Relaxed structures from a DFT study of the aqueous cleavage of the Si-N bond of Si(OH)3-NHSi(CH3)3 (a cluster model of SiCN) by OH⁻; 3 further explicit waters

They can include metastable forms and fragments. Learned potentials proposed many of the starting structures.

The reactants' complex (3 C, 20 H, 1 N, 7 O and 2 Si atoms, charge -1, singlet), relaxed in B3LYP-D4 in a continuum of water:
33
pbc="F F F"
C -1.034 -1.347 1.214
Si 0.717 -1.182 0.58
C 1.917 -1.985 1.77
C 0.831 -2.016 -1.094
N 1.174 0.513 0.484
Si 0.517 1.766 -0.532
O -1.072 1.682 -0.565
O 1.206 1.767 -2.041
O 1.131 3.204 0.059
O -2.303 2.034 1.712
O 0.191 1.681 2.981
O -0.146 0.239 -3.911
O -2.274 0.102 -2.22
H -1.149 -0.884 2.207
H -1.754 -0.875 0.529
H -1.297 -2.414 1.301
H 1.702 -3.061 1.875
H 1.851 -1.525 2.77
H 2.956 -1.881 1.415
H 0.608 -3.094 -1.013
H 0.11 -1.576 -1.801
H 1.839 -1.907 -1.526
H 2.183 0.625 0.617
H -2.835 1.24 1.869
H 0.764 1.209 -2.724
H -1.856 1.879 0.815
H -0.73 1.832 2.671
H 0.266 -0.636 -3.976
H 0.603 1.221 2.212
H -0.959 0.096 -3.357
H 0.996 3.35 1.007
H -2.334 -0.763 -1.789
H -1.819 0.705 -1.537

The products' complex (3 C, 20 H, 1 N, 7 O and 2 Si atoms, charge -1, singlet), relaxed in B3LYP-D4 in a continuum of water:
33
pbc="F F F"
C -1.564 1.135 -1.538
Si -1.935 -0.068 -0.158
C -3.736 -0.579 -0.233
C -0.836 -1.572 -0.239
N -1.553 0.755 1.355
Si 2.197 1.499 0.653
O 2.403 -0.036 1.011
O 0.832 2.14 1.327
O 2.227 1.802 -0.975
O 3.418 2.511 1.173
O 1.043 -1.234 2.906
O 2.921 -1.84 -0.761
O 1.687 -0.33 -2.642
H -1.771 0.677 -2.519
H -2.189 2.04 -1.451
H -0.508 1.447 -1.52
H -3.984 -1.276 0.585
H -3.962 -1.081 -1.189
H -4.4 0.298 -0.146
H -1.047 -2.26 0.597
H 0.225 -1.288 -0.189
H -1.001 -2.124 -1.18
H -2.176 1.532 1.586
H 2.091 -0.992 -2.021
H -0.005 1.585 1.32
H 1.997 1.054 -1.577
H 3.501 2.613 2.132
H 1.541 -0.756 2.17
H 0.213 -1.516 2.496
H 2.727 -1.144 -0.04
H 2.428 -2.63 -0.494
H -1.517 0.146 2.175
H 0.735 -0.507 -2.612

An intermediate (3 C, 20 H, 1 N, 7 O and 2 Si atoms, charge -1, singlet), relaxed in B3LYP-D4 in a continuum of water:
33
pbc="F F F"
C 1.103 -1.16 2.689
Si 0.717 0.294 1.569
C 2.111 1.544 1.701
C -0.867 1.122 2.138
N 0.656 -0.156 -0.121
Si -0.173 -1.502 -0.892
O -1.409 -1.153 -2.041
O -1.406 -1.617 0.364
O 0.234 -3.128 -0.603
O 1.067 -1.468 -2.199
O -3.025 0.977 -1.602
O 0.959 0.9 -3.587
O -0.451 2.148 -1.427
H 2.051 -1.639 2.391
H 1.206 -0.829 3.736
H 0.309 -1.921 2.648
H 2.233 1.888 2.742
H 1.911 2.429 1.074
H 3.07 1.109 1.375
H -0.726 1.531 3.153
H -1.718 0.426 2.174
H -1.135 1.958 1.473
H 1.544 0.046 -0.582
H 1.043 0.023 -3.134
H -1.999 -0.856 0.398
H -0.332 -3.519 0.077
H 1.03 -2.246 -2.772
H -2.503 0.142 -1.731
H -3.409 0.897 -0.716
H -1.048 -0.967 -2.92
H 0.445 1.434 -2.944
H -0.085 1.38 -0.917
H -1.4 1.914 -1.514

An intermediate (3 C, 20 H, 1 N, 7 O and 2 Si atoms, charge -1, singlet), relaxed in B3LYP-D4 in a continuum of water:
33
pbc="F F F"
C -2.01 -1.346 1.623
Si -0.64 -1.432 0.366
C -1.065 -2.691 -0.946
C 1.002 -1.826 1.149
N -0.462 0.149 -0.508
Si -0.866 1.965 0.318
O 0.036 1.4 1.634
O -2.467 1.504 0.08
O -0.002 2.697 -0.893
O -1.374 3.448 1.079
O 1.996 1.293 -1.831
O 2.779 1.263 0.716
O 2.328 -1.188 -2.602
H -2.981 -1.141 1.146
H -2.082 -2.321 2.132
H -1.824 -0.573 2.383
H -1.207 -3.686 -0.492
H -1.999 -2.419 -1.465
H -0.266 -2.775 -1.701
H 1.247 -1.125 1.96
H 0.97 -2.844 1.572
H 1.813 -1.793 0.404
H -1.052 0.128 -1.346
H 0.012 2.011 2.385
H -3.086 2.187 0.377
H 0.754 2.172 -1.32
H -0.676 4.115 1.126
H 2.546 1.856 -2.394
H 2.188 -0.222 -2.318
H 1.9 1.274 1.145
H 2.554 1.281 -0.263
H 0.494 0.207 -0.882
H 1.438 -1.567 -2.636
